Relaxed structures: amorphous SiO2/HfO2 with an oxide layer of 75% Tc and 25% Ti

Each slab has the added oxide between SiO2 below and HfO2 above. Learned potentials melted, quenched and relaxed it. DFT then relaxed only its middle, for up to 12 steps.

A slab (Hf24O121Si24Tc6Ti2), relaxed in r2SCAN:
177
Lattice="10.5 0 0 0 10.5 0 0 0 32" pbc="T T F"
O 7.79 6.24 5.5
O 10.41 6.859 5.491
O 4.939 6.402 5.552
O 6.233 4.165 5.726
O 9.533 4.225 5.831
O 2.525 7.428 5.875
O 0.733 9.463 5.862
O 2.498 0.951 6.04
O 10.414 1.648 6.147
O 7.831 2.153 6.122
Si 6.339 5.727 6.056
Si 9.263 5.832 6.083
Si 0.988 7.881 6.211
O 5.089 1.95 6.284
Si 1.001 0.464 6.488
Si 6.422 2.822 6.593
Si 9.294 2.764 6.556
Si 3.802 6.824 6.667
Si 3.625 1.691 6.952
O 2.949 3.075 7.439
O 4.55 7.909 7.632
O 3.467 5.588 7.701
O 6.349 5.993 7.662
O 9.305 6.053 7.707
O 0.857 7.606 7.813
O 1.061 4.887 8.05
O 0.977 0.293 8.094
O 7.126 8.416 8.137
O 3.947 0.714 8.185
O 9.174 3.035 8.18
O 6.599 3.22 8.18
Si 2.572 4.368 8.313
Si 0.24 6.236 8.443
Si 5.906 7.375 8.367
O 9.079 9.995 8.826
O 6.504 0.295 8.93
Si 7.905 3.385 9.157
Si 7.565 9.588 9.156
Si 4.936 0.314 9.401
Si 0.063 10.403 9.368
O 5.43 6.916 9.849
O 2.704 3.967 9.88
O 8.341 4.782 9.881
O 4.644 9.309 9.865
O 0.311 6.439 10.03
O 0.926 9.308 10.202
O 10.271 1.134 10.367
O 7.528 2.438 10.428
O 7.482 9.327 10.74
O 4.548 1.117 10.777
Si 4.647 7.985 10.773
O 3.08 7.724 11.022
O 7.709 6.876 11.265
Si 2.274 3.761 11.44
Si 8.304 5.421 11.383
Si 1.886 8.787 11.395
Si 0.588 6.262 11.624
O 1.198 2.617 11.803
Si 10.407 1.639 11.893
O 1.78 5.216 11.945
Si 7.191 8.241 11.894
Si 7.646 2.854 11.993
O 2.64 10.109 12.013
O 5.574 8.128 12.103
Si 3.898 0.649 12.2
O 3.664 3.281 12.216
O 7.373 4.425 12.244
O 9.726 5.581 12.153
O 0.916 7.752 12.248
O 9.175 2.552 12.397
O 10.32 0.352 12.899
O 6.591 2.083 12.915
O 3.464 2.064 12.993
O 8.064 8.668 13.165
O 4.946 0.011 13.28
Ti 9.133 9.897 13.973
Ti 6.141 1 14.24
O 7.739 0.343 14.724
O 2.514 9.166 14.81
O 10.132 8.992 15.132
O 3.728 4.311 15.562
O 6.849 6.121 15.646
O 5.288 1.912 15.654
Tc 1.314 8.395 15.7
O 1.391 6.725 15.789
O 2.458 1.938 16.009
Tc 3.851 2.81 16.29
O 10.477 0.886 16.95
O 5.067 7.504 17.094
Tc 6.464 6.587 17.218
O 1.195 9.059 17.339
O 7.841 7.669 17.533
O 6.059 4.871 17.796
O 0.672 3.988 17.883
O 4.066 2.946 18.009
O 8.444 3.494 18.112
Tc 0.308 0.04 18.33
O 2.734 6.045 18.592
Tc 9.798 4.271 18.811
O 9.538 6.003 18.919
O 9.683 9.162 18.874
O 1.9 0.551 19.196
Hf 5.883 3.427 19.187
O 6.06 1.494 19.343
O 6.568 6.814 19.391
O 9.748 1.105 19.492
Hf 8.514 7.715 19.63
O 1.623 8.074 19.952
Tc 2.432 6.596 20.139
O 10.039 3.684 20.436
O 4.604 4.24 20.549
O 7.202 4.138 20.577
O 7.568 9.486 20.741
O 1.359 5.397 20.809
O 4.111 6.892 20.764
O 4.19 9.709 20.795
Hf 5.918 0.373 20.977
Hf 2.591 0.603 21.07
Hf 6.015 5.927 21.104
Hf 9.255 0.617 21.331
O 9.772 7.939 21.321
O 0.696 10.41 21.397
O 7.831 6.682 21.478
O 2.133 2.49 21.664
O 4.478 1.604 21.763
O 7.408 1.561 21.791
Hf 4.021 3.435 22.347
Hf 0.674 3.788 22.306
O 9.745 2.238 22.409
Hf 7.903 3.435 22.383
O 2.301 7.464 22.385
Hf 4.07 8.445 22.429
Hf 0.707 8.678 22.396
Hf 7.611 8.394 22.505
O 5.764 7.298 22.624
O 5.941 4.402 22.839
O 9.419 4.718 22.91
O 5.973 9.807 22.865
O 2.594 9.972 22.892
O 2.468 4.602 22.969
O 9.261 9.775 22.962
O 0.679 3.426 24.541
O 4.177 3.425 24.541
O 7.678 3.425 24.543
O 0.676 8.675 24.543
O 4.179 8.675 24.545
O 7.678 8.675 24.545
O 0.679 0.701 24.737
O 4.181 0.7 24.737
O 7.678 0.699 24.742
O 7.679 5.949 24.741
O 0.682 5.951 24.735
O 4.178 5.95 24.738
Hf 2.429 4.836 25.026
Hf 5.928 4.837 25.026
Hf 9.43 4.837 25.026
Hf 2.429 10.087 25.026
Hf 5.929 10.086 25.031
Hf 9.429 10.086 25.029
Hf 0.68 2.173 26.125
Hf 4.18 2.171 26.125
Hf 7.679 2.171 26.126
Hf 0.681 7.42 26.125
Hf 4.178 7.421 26.127
Hf 7.68 7.421 26.127
O 2.429 3.464 26.498
O 5.925 3.463 26.497
O 9.43 3.463 26.496
O 2.425 8.714 26.497
O 5.928 8.713 26.502
O 9.429 8.711 26.499
O 2.43 1.024 26.551
O 5.928 1.024 26.556
O 9.43 1.024 26.552
O 2.43 6.273 26.554
O 5.927 6.274 26.551
O 9.432 6.271 26.55

A slab (Hf24O121Si24Tc6Ti2), relaxed in r2SCAN:
177
Lattice="10.5 0 0 0 10.5 0 0 0 32" pbc="T T F"
O 8.519 3.264 5.537
O 7.074 5.351 5.466
O 4.987 6.878 5.626
O 9.658 9.838 5.658
O 0.181 1.954 5.806
O 0.359 4.674 5.818
O 10.15 7.222 5.829
O 5.812 2.971 5.904
O 3.707 4.437 5.941
O 2.232 6.563 5.896
O 7.643 7.976 5.907
Si 7.146 3.866 6.135
Si 6.57 6.749 6.117
Si 9.993 3.36 6.229
Si 3.713 6.039 6.289
Si 9.18 8.419 6.333
Si 0.732 6.16 6.398
Si 0.029 0.477 6.457
O 3.584 1.677 6.549
Si 4.358 3.107 6.638
O 1.559 10.446 6.666
Si 2.772 0.63 7.508
O 6.54 6.491 7.705
O 9.819 3.483 7.84
O 7.267 3.893 7.759
O 9.779 0.637 7.902
O 3.912 6.239 7.893
O 0.684 6.24 8.028
O 9.44 8.628 7.952
O 3.672 9.899 8.109
O 4.418 3.445 8.208
O 2.139 1.494 8.736
Si 8.556 4.02 8.714
Si 5.299 6.483 8.717
O 8.817 5.601 9.037
Si 9.726 9.904 8.978
O 5.244 7.96 9.325
Si 10.288 6.251 9.373
Si 4.187 9.175 9.428
Si 4.393 3.911 9.758
O 5.331 5.259 9.809
O 0.579 10.2 9.874
O 8.45 10.002 9.967
Si 1.366 1.122 10.119
O 8.403 3.131 10.05
O 10.187 7.639 10.239
O 2.858 8.628 10.152
O 2.883 4.165 10.293
O 4.994 10.224 10.344
O 0.644 5.307 10.355
O 0.291 2.198 10.664
O 4.79 2.735 10.839
O 2.582 1.081 11.212
Si 2.002 5.146 11.213
Si 9.322 2.577 11.28
O 2.975 6.414 11.508
Si 8.325 10.15 11.589
Si 2.865 8.022 11.655
O 8.651 1.222 11.914
Si 3.891 1.826 11.851
Si 10.356 7.878 11.877
Si 5.268 9.883 11.917
O 6.856 9.669 12.11
O 1.388 8.3 12.262
O 4.219 8.677 12.347
O 9.387 9.116 12.259
O 9.441 3.785 12.351
O 4.841 0.773 12.617
O 1.409 4.661 12.643
O 9.928 6.469 12.557
Si 10.342 4.958 13.06
O 3.244 2.616 13.183
O 0.538 2.078 13.995
O 2.293 0.058 14.101
Tc 2.13 1.699 14.337
O 10.175 4.927 14.646
O 0.099 8.076 14.86
O 8.202 9.317 15.168
O 4.88 10.442 15.403
O 8.457 6.645 15.835
Tc 9.235 8.177 15.836
O 2.409 2.023 16.006
O 3.619 8.13 16.123
O 7.385 1.213 16.323
Ti 9.629 4.742 16.402
O 7.853 3.872 16.644
Tc 4.539 9.414 16.694
O 0.175 3.366 16.814
O 9.819 8.711 17.447
O 6.025 8.921 17.423
Tc 7.421 2.383 17.504
O 9.975 5.777 17.812
O 3.692 10.341 17.942
Hf 1.281 2.273 18.048
O 0.529 0.393 18.093
O 5.878 2.313 18.268
O 8.654 1.874 18.604
O 7.525 7.249 18.7
O 3.059 2.375 18.771
O 4.268 7.584 19.109
Tc 10.254 9.655 19.142
O 7.917 4.287 19.399
Hf 8.81 6.006 19.455
O 8.611 9.588 19.481
Hf 4.32 1.055 19.579
Hf 6.128 8.205 19.634
O 0.77 8.296 19.628
O 0.385 2.903 19.672
O 5.912 10.231 19.903
O 2.465 5.325 20.219
Ti 3.848 6.477 20.45
Hf 8.973 3.011 20.541
O 4.787 4.078 20.622
O 0.196 0.013 20.7
O 3.101 0.074 20.849
O 5.746 6.483 20.846
O 10.025 5.021 20.906
O 8.309 1.236 21.185
O 5.259 1.713 21.273
Hf 1.381 4.056 21.288
O 8.491 6.979 21.301
Hf 1.773 9.018 21.479
O 3.178 7.683 21.617
O 2.608 2.674 21.81
O 6.585 8.64 21.76
Hf 6.626 0.116 21.94
O 7.202 3.461 21.94
Tc 5.496 3.644 22.098
O 10.217 2.708 22.181
O 0.346 8.08 22.367
Hf 6.838 6.77 22.534
Hf 9.974 0.827 22.608
Hf 10.057 6.292 22.626
Hf 3.386 1.144 22.691
O 1.489 0.037 23.001
O 1.184 5.12 22.99
O 5.307 5.22 22.986
O 4.954 10.417 23.122
O 8.292 5.462 23.208
O 8.346 10.311 23.16
O 4.743 2.727 23.38
O 3.12 1.2 24.773
O 6.625 1.197 24.773
O 10.123 1.2 24.776
O 6.625 6.447 24.77
O 10.126 6.448 24.77
O 3.12 6.451 24.775
O 3.124 3.921 24.97
O 6.624 3.92 24.963
O 10.124 3.92 24.972
O 3.123 9.173 24.972
O 6.624 9.169 24.966
O 10.123 9.171 24.967
Hf 1.374 5.037 25.259
Hf 4.874 5.035 25.255
Hf 8.374 5.035 25.253
Hf 1.372 10.287 25.259
Hf 4.874 10.285 25.256
Hf 8.374 10.287 25.257
Hf 3.123 2.449 26.359
Hf 6.623 2.449 26.356
Hf 10.123 2.449 26.363
Hf 3.122 7.699 26.36
Hf 6.624 7.697 26.356
Hf 10.123 7.698 26.357
O 1.373 1.154 26.734
O 4.873 1.153 26.728
O 8.374 1.154 26.733
O 1.371 6.404 26.733
O 4.875 6.402 26.729
O 8.375 6.404 26.726
O 1.374 3.597 26.786
O 4.875 3.595 26.782
O 8.37 3.597 26.783
O 1.37 8.847 26.784
O 4.874 8.844 26.783
O 8.372 8.845 26.784

A slab (Hf24O121Si24Tc6Ti2), relaxed in r2SCAN:
177
Lattice="10.5 0 0 0 10.5 0 0 0 31" pbc="T T F"
O 1.726 0.815 5.003
O 8.563 4.352 5.057
O 8.873 7.211 5.136
O 9.904 9.843 5.124
O 4.494 1.259 5.202
O 7.326 1.817 5.327
O 9.898 2.016 5.361
O 2.766 3.223 5.384
O 5.592 3.574 5.608
Si 0.227 0.651 5.665
Si 2.967 1.622 5.695
Si 8.563 2.838 5.742
Si 8.208 5.837 5.713
O 6.58 5.995 5.665
Si 5.797 2.002 5.87
O 1.761 5.754 5.889
Si 9.53 8.482 5.952
Si 2.728 4.519 6.338
Si 5.654 4.928 6.474
O 0.451 7.987 6.506
O 4.114 5.325 6.599
Si 1.43 6.865 7.04
O 8.553 8.902 7.165
O 0.432 0.506 7.281
O 2.876 1.287 7.289
O 8.64 5.703 7.283
O 5.712 1.647 7.441
O 8.455 3.114 7.356
O 2.737 7.598 7.67
O 2.188 3.916 7.753
O 6.353 4.644 7.92
Si 7.969 4.474 8.13
Si 1.719 0.686 8.264
O 0.811 6.047 8.292
O 6.681 10.021 8.583
Si 8.082 9.222 8.663
Si 5.957 0.936 8.848
O 2.189 9.791 8.917
Si 1.653 4.832 8.957
Si 2.805 8.329 9.117
O 7.884 7.835 9.49
O 9.121 10.134 9.536
O 1.379 1.603 9.557
O 4.345 8.27 9.644
O 4.608 0.669 9.722
O 8.354 4.498 9.673
O 6.875 1.914 9.757
O 2.942 5.315 9.843
O 0.617 4.155 9.959
O 1.95 7.621 10.339
Si 2.613 6.32 11.095
Si 7.742 7.726 11.109
Si 1.367 1.404 11.178
Si 4.714 8.205 11.238
Si 9.26 10.278 11.16
Si 4.345 0.6 11.338
Si 8.22 4.681 11.275
Si 7.016 1.932 11.378
O 0.283 0.23 11.517
O 6.278 8.203 11.533
Si 0.612 4.238 11.574
O 7.804 6.195 11.56
O 8.247 0.926 11.739
O 2.893 1.206 11.673
O 8.81 8.8 11.744
O 7.275 3.475 11.828
O 3.941 6.888 11.84
O 4.199 9.584 11.899
O 5.608 1.389 12.011
O 0.986 2.743 12.028
O 9.619 4.526 12.035
O 1.61 5.452 12.047
O 7.84 7.452 14.38
O 9.896 9.322 14.534
O 3.886 1.86 14.71
O 5.248 5.548 14.686
O 7.263 10.153 14.65
O 1.254 1.264 14.776
O 2.057 3.889 14.975
Tc 8.341 8.911 15.048
Tc 2.414 2.292 15.39
O 2.976 9.349 15.474
O 9.804 5.321 15.679
O 5.46 8.395 16.091
Tc 4.938 5.412 16.317
O 10.335 2.8 16.668
O 4.728 3.712 16.732
O 3.428 6.236 16.741
Tc 4.148 9.284 16.67
O 8.464 8.758 16.856
O 4.592 0.413 17.099
Tc 10.153 4.436 17.065
O 6.248 5.97 17.201
O 2.592 2.19 17.309
O 0.921 0.422 17.487
O 0.79 8.036 17.618
O 1.233 4.959 17.783
O 6.784 1.919 17.899
O 3.471 8.507 18.1
Hf 9.908 9.385 18.088
O 8.849 4.589 18.176
Hf 4.908 2.246 18.279
Hf 2.09 6.836 18.294
O 8.923 0.596 18.541
Tc 1.68 1.302 18.754
O 2.981 0.337 19.329
Ti 7.508 1.143 19.369
O 0.565 2.334 19.652
O 3.144 2.838 19.692
O 5.626 3.609 19.666
O 5.313 1.033 19.831
O 3.439 6.178 19.776
O 9.27 8.655 19.759
O 0.804 10.162 19.872
O 0.955 6.192 19.979
O 8.241 2.746 20.107
O 8.585 6.301 20.075
O 6.187 6.485 20.108
O 6.972 9.635 20.081
Hf 7.387 4.613 20.298
Hf 2.325 4.574 20.417
Ti 7.578 7.869 20.54
O 3.847 8.606 21.187
Hf 4.857 2.714 21.427
Hf 10.06 6.219 21.437
Hf 4.701 6.583 21.376
Hf 2.344 9.996 21.357
Hf 5.429 10.055 21.398
Hf 9.84 2.581 21.511
Hf 9.889 9.685 21.491
O 8.89 0.859 21.569
O 9.003 4.478 21.663
O 3.756 4.608 21.728
O 3.733 0.859 21.793
O 0.969 4.434 21.887
O 1.067 8.397 21.932
O 0.959 0.967 22.005
O 6.288 1.28 22.042
O 6.288 4.43 21.961
O 8.822 7.951 21.993
O 6.205 8.102 21.977
O 5.032 2.831 23.598
O 10.283 2.831 23.591
O 5.03 6.334 23.598
O 10.281 6.333 23.593
O 5.029 9.832 23.599
O 10.28 9.831 23.593
O 2.311 2.832 23.791
O 7.56 2.833 23.795
O 2.309 6.332 23.792
O 7.558 6.335 23.796
O 2.308 9.833 23.792
O 7.557 9.833 23.795
Hf 1.197 1.083 24.076
Hf 6.446 1.083 24.083
Hf 1.198 4.581 24.076
Hf 6.448 4.583 24.082
Hf 1.196 8.082 24.076
Hf 6.444 8.084 24.085
Hf 3.783 2.831 25.182
Hf 9.035 2.832 25.18
Hf 3.781 6.331 25.182
Hf 9.034 6.333 25.179
Hf 3.78 9.832 25.183
Hf 9.033 9.832 25.179
O 10.328 1.083 25.547
O 10.329 4.58 25.547
O 2.636 1.083 25.605
O 5.077 1.082 25.555
O 7.888 1.083 25.608
O 2.637 4.582 25.606
O 5.078 4.582 25.552
O 7.889 4.585 25.607
O 2.636 8.082 25.604
O 5.076 8.082 25.557
O 7.889 8.084 25.608
O 10.329 8.083 25.55

A slab (Hf24O121Si24Tc6Ti2), relaxed in r2SCAN:
177
Lattice="10.5 0 0 0 10.5 0 0 0 31" pbc="T T F"
O 0.976 9.902 5.043
O 9.453 1.031 5.051
O 2.692 1.472 5.064
O 3.424 9.337 5.237
O 3.265 4.152 5.286
O 4.354 6.725 5.31
O 9.105 8.671 5.25
O 8.498 3.562 5.433
Si 9.963 10.041 5.563
O 0.69 3.065 5.682
O 5.934 4.643 5.721
Si 2.359 10.477 5.659
Si 9.647 2.476 5.846
Si 2.338 2.895 5.814
O 8.193 6.123 5.777
Si 4.397 5.188 5.924
Si 4.208 8.184 6.057
Si 7.524 4.675 6.161
O 5.645 8.907 6.335
Si 8.807 7.499 6.383
O 10.143 7.243 7.247
O 9.979 10.101 7.185
O 2.252 0.192 7.291
O 9.347 2.107 7.41
O 2.799 2.696 7.371
O 3.351 7.867 7.41
O 7.481 0.161 7.537
O 3.961 5.355 7.493
O 7.769 8.031 7.49
Si 6.704 9.219 7.52
O 7.533 4.379 7.748
Si 9.003 0.622 7.967
Si 2.952 1.328 8.235
Si 3.072 6.487 8.245
O 1.5 6.109 8.378
O 4.458 0.77 8.499
Si 10.434 6.407 8.639
O 9.558 5.052 8.967
O 5.993 9.17 8.956
Si 8.003 4.563 9.252
O 9.446 0.624 9.514
Si 5.234 10.425 9.634
O 2.4 1.714 9.693
O 3.589 6.922 9.726
O 7.05 5.741 9.865
O 10.125 7.237 10.014
O 7.792 3.189 10.136
O 6.247 0.946 10.335
O 4.159 9.651 10.558
Si 2.839 2.765 10.845
O 4.344 3.411 10.818
Si 3.926 8.058 10.841
O 1.824 4.043 10.863
Si 9.857 0.947 11.057
Si 7.207 1.983 11.12
O 10.438 2.436 11.347
Si 6.61 6.402 11.298
O 5.407 7.523 11.364
Si 9.673 6.753 11.526
O 0.363 10.237 11.544
O 2.485 8.236 11.671
O 8.39 1.071 11.766
O 10.075 5.176 11.78
O 8.07 6.94 11.835
Si 0.546 3.865 11.874
O 2.715 1.909 12.228
Si 5.202 3.79 12.177
O 5.99 5.188 12.168
Si 1.112 8.948 12.235
O 6.334 2.635 12.318
O 0.019 7.773 12.469
O 1.147 3.684 13.38
O 4.126 3.848 13.416
O 1.588 9.521 13.725
Ti 2.728 2.791 13.823
O 4.363 9.034 13.961
O 3.876 1.27 14.5
Tc 2.932 8.93 14.821
O 2.724 7.311 15.133
O 6.216 2.54 15.438
Tc 5.123 1.293 15.783
O 2.324 3.067 15.827
O 0.675 5.259 15.804
O 0.341 8.403 15.911
O 5.968 10.29 15.941
O 5.364 6.308 16.282
O 3.116 9.834 16.308
O 8.164 8.518 16.389
O 10.128 2.519 16.461
Tc 1.694 4.394 16.808
O 9.28 6.33 17.065
O 3.001 5.42 17.16
Tc 9.802 7.925 17.157
O 7.886 0.989 17.299
O 4.31 1.607 17.274
Tc 9.061 2.232 17.757
Tc 5.012 6.724 17.868
Hf 7.379 9.55 17.876
O 8.302 3.679 18.146
O 3.75 7.943 18.076
O 0.937 4.021 18.382
O 9.297 9.24 18.425
O 1.668 0.392 18.451
O 0.612 7.499 18.474
O 6.403 7.642 18.486
Hf 3.424 10.103 18.538
O 5.586 10.175 18.602
O 4.94 5.416 18.921
O 9.912 1.593 19.126
O 3.927 0.937 20.015
O 2.396 9.164 20.123
O 7.094 1.799 20.207
O 2.368 5.61 20.25
O 7.531 6.006 20.184
Hf 0.853 0.323 20.293
O 7.472 9.249 20.258
Hf 1.198 7.374 20.352
O 1.64 2.212 20.537
Hf 5.87 0.276 20.599
Hf 0.937 4.101 20.551
Ti 6.49 7.417 20.718
O 5.025 8.824 20.81
O 10.48 8.871 21.008
O 9.565 3.654 21.124
O 10.416 5.996 21.099
O 9.701 0.704 21.536
O 4.444 3.654 21.543
O 5.247 6.468 21.63
Hf 8.257 2.182 21.708
Hf 8.552 5.443 21.742
Hf 3.343 2.053 21.757
Hf 8.735 9.397 21.832
Hf 3.621 5.401 21.852
Hf 3.436 9.294 21.925
O 2.002 0.277 22.207
O 2.394 7.451 22.23
O 7.702 7.481 22.25
O 7.292 0.339 22.343
O 4.636 0.503 22.29
O 1.984 3.961 22.327
O 7.359 3.913 22.367
O 3.288 2.142 23.956
O 8.539 2.141 23.957
O 3.288 5.636 23.954
O 8.537 5.638 23.959
O 3.286 9.141 23.951
O 8.535 9.139 23.956
O 6.01 2.137 24.145
O 0.758 5.64 24.15
O 6.008 9.135 24.148
O 0.76 2.145 24.152
O 6.009 5.634 24.15
O 0.758 9.141 24.152
Hf 1.874 0.392 24.438
Hf 7.125 0.387 24.438
Hf 1.877 3.892 24.44
Hf 7.127 3.886 24.439
Hf 1.872 7.39 24.435
Hf 7.123 7.386 24.439
Hf 4.542 2.136 25.539
Hf 9.79 2.141 25.543
Hf 4.539 5.633 25.54
Hf 9.79 5.638 25.543
Hf 4.536 9.135 25.537
Hf 9.787 9.139 25.542
O 3.244 0.387 25.911
O 8.493 0.39 25.914
O 3.246 3.89 25.915
O 8.496 3.889 25.915
O 3.242 7.391 25.907
O 8.492 7.392 25.914
O 0.435 0.391 25.963
O 5.686 0.386 25.961
O 0.438 3.892 25.968
O 5.689 3.882 25.964
O 0.434 7.388 25.964
O 5.683 7.384 25.963

A slab (Hf24O121Si24Tc6Ti2), relaxed in r2SCAN:
177
Lattice="10.5 0 0 0 10.5 0 0 0 32" pbc="T T F"
O 9.097 1.572 5.446
O 8.231 4.339 5.535
O 7.171 6.848 5.536
O 8.261 9.441 5.592
O 0.413 10.182 5.835
Si 9.341 0.075 6.097
Si 8.939 3.014 6.238
O 5.529 4.785 6.207
Si 7.1 5.345 6.217
Si 7.196 8.347 6.224
O 5.653 8.899 6.242
O 3.192 10.084 6.187
O 5.599 0.946 6.421
O 10.487 3.394 6.749
O 2.897 3.779 6.66
Si 4.717 10.113 6.807
Si 1.708 10.411 6.819
O 1.726 1.472 7.258
O 7.702 2.66 7.262
Si 1.526 3.075 7.323
Si 4.393 4.19 7.265
Si 6.295 1.896 7.559
O 9.164 0.213 7.715
O 7.541 5.536 7.776
O 7.702 8.119 7.754
O 5.116 2.912 7.961
O 1.435 9.415 8.075
O 3.228 7.537 8.447
O 4.487 10.1 8.416
O 4.138 5.215 8.498
Si 7.386 6.855 8.72
O 6.744 0.899 8.75
O 1.603 3.578 8.856
Si 8.28 0.438 9.036
Si 4.293 6.6 9.248
O 5.848 6.997 9.219
Si 2.112 8.463 9.178
O 8.1 9.57 9.898
O 8.31 6.661 9.996
O 0.958 7.651 9.973
Si 4.318 10.105 10.045
O 8.956 1.488 10.099
O 2.954 9.264 10.304
Si 2.156 3.665 10.358
O 3.777 3.713 10.706
O 3.958 0.992 10.778
O 3.859 6.554 10.794
O 5.6 9.486 10.801
O 1.685 2.306 11.102
O 1.659 5.044 11.051
Si 7.159 9.531 11.228
Si 8.306 6.805 11.61
Si 0.603 7.711 11.567
Si 8.69 1.506 11.72
Si 2.754 5.994 11.836
Si 2.846 1.456 11.878
O 0.169 9.224 11.887
O 7.522 0.396 12.043
O 9.861 6.798 12.008
O 7.535 8.175 12.027
O 8.274 2.981 12.206
Si 4.245 3.746 12.29
O 7.623 5.56 12.339
O 1.894 7.22 12.428
O 5.818 3.734 12.456
O 10.019 1.131 12.561
O 2.09 0.298 12.685
O 3.623 2.404 12.942
Si 7.321 4.082 12.892
O 3.559 5.091 12.921
Si 0.532 10.427 12.875
O 4.89 7.522 14.235
O 0.349 9.929 14.417
O 7.452 4.086 14.51
O 1.365 3.758 14.694
O 1.632 6.351 15.432
O 2.252 1.183 15.576
Tc 5.351 7.313 15.832
O 6.902 6.426 15.925
Tc 1.128 0.007 15.994
Tc 1.246 4.82 15.986
Ti 7.269 4.548 16.255
O 10.123 4.82 16.518
O 5.493 8.817 16.546
O 4.215 6.303 16.667
O 9.832 8.103 16.748
O 1.908 9.223 16.756
O 10.419 0.698 16.935
O 5.667 4.155 16.857
O 4.543 1.35 17.02
O 8.167 2.915 17.009
O 2.432 4.341 17.302
Ti 4.186 4.572 17.961
O 7.957 5.137 18.154
O 2.345 0.829 18.434
O 7.763 8.051 18.442
Tc 9.441 8.068 18.381
Tc 3.992 1.074 18.576
Tc 8.437 3.514 18.64
O 4.821 10.11 19.029
O 4.37 2.915 19.11
O 10.031 2.979 19.07
O 10.175 6.601 19.061
O 10.111 9.525 19.1
O 4.382 5.659 19.287
O 7.232 2.758 19.539
O 8.861 4.52 20.735
O 3.787 1.036 20.787
O 3.785 8.12 20.922
O 6.288 8.087 20.941
O 9.05 1.04 20.977
O 1.018 1.081 20.987
O 0.945 4.545 21.001
O 1 8.028 21.041
O 9.015 8.05 20.959
O 6.264 0.978 21.06
O 5.977 4.562 21.07
Hf 5.046 6.476 21.091
Hf 5.147 2.68 21.173
Hf 10.199 6.313 21.196
Hf 10.204 2.76 21.269
Hf 4.986 9.772 21.257
Hf 10.213 9.805 21.253
O 3.503 3.003 22.3
O 3.492 6.092 22.322
Hf 2.38 1.073 22.408
Hf 7.556 4.563 22.433
Hf 2.384 8.059 22.424
Hf 7.686 1.022 22.501
Hf 2.205 4.567 22.542
Hf 7.642 8.04 22.474
O 8.765 2.86 22.701
O 8.765 6.224 22.658
O 3.527 9.864 22.684
O 8.794 9.781 22.754
O 0.998 2.777 22.943
O 6.25 2.771 22.922
O 0.988 6.309 22.941
O 6.232 6.348 22.892
O 1.031 9.823 22.899
O 6.254 9.756 22.934
O 2.148 1.047 24.593
O 7.4 1.055 24.6
O 7.4 4.545 24.599
O 2.15 4.551 24.594
O 2.15 8.049 24.598
O 7.399 8.049 24.599
O 10.121 1.049 24.788
O 4.872 1.051 24.789
O 4.872 4.549 24.792
O 10.123 4.551 24.791
O 4.873 8.049 24.793
O 10.121 8.05 24.792
Hf 0.737 2.8 25.075
Hf 5.99 2.8 25.085
Hf 0.738 6.301 25.08
Hf 5.987 6.298 25.082
Hf 0.737 9.8 25.079
Hf 5.987 9.801 25.08
Hf 3.401 1.048 26.178
Hf 8.653 1.049 26.183
Hf 3.4 4.547 26.181
Hf 8.653 4.548 26.184
Hf 3.402 8.048 26.182
Hf 8.652 8.049 26.183
O 2.107 2.8 26.548
O 4.548 2.797 26.607
O 7.358 2.803 26.562
O 9.801 2.798 26.604
O 2.107 6.3 26.555
O 4.548 6.298 26.607
O 7.358 6.301 26.555
O 9.799 6.299 26.606
O 2.107 9.803 26.553
O 4.548 9.799 26.604
O 7.357 9.803 26.553
O 9.799 9.8 26.606
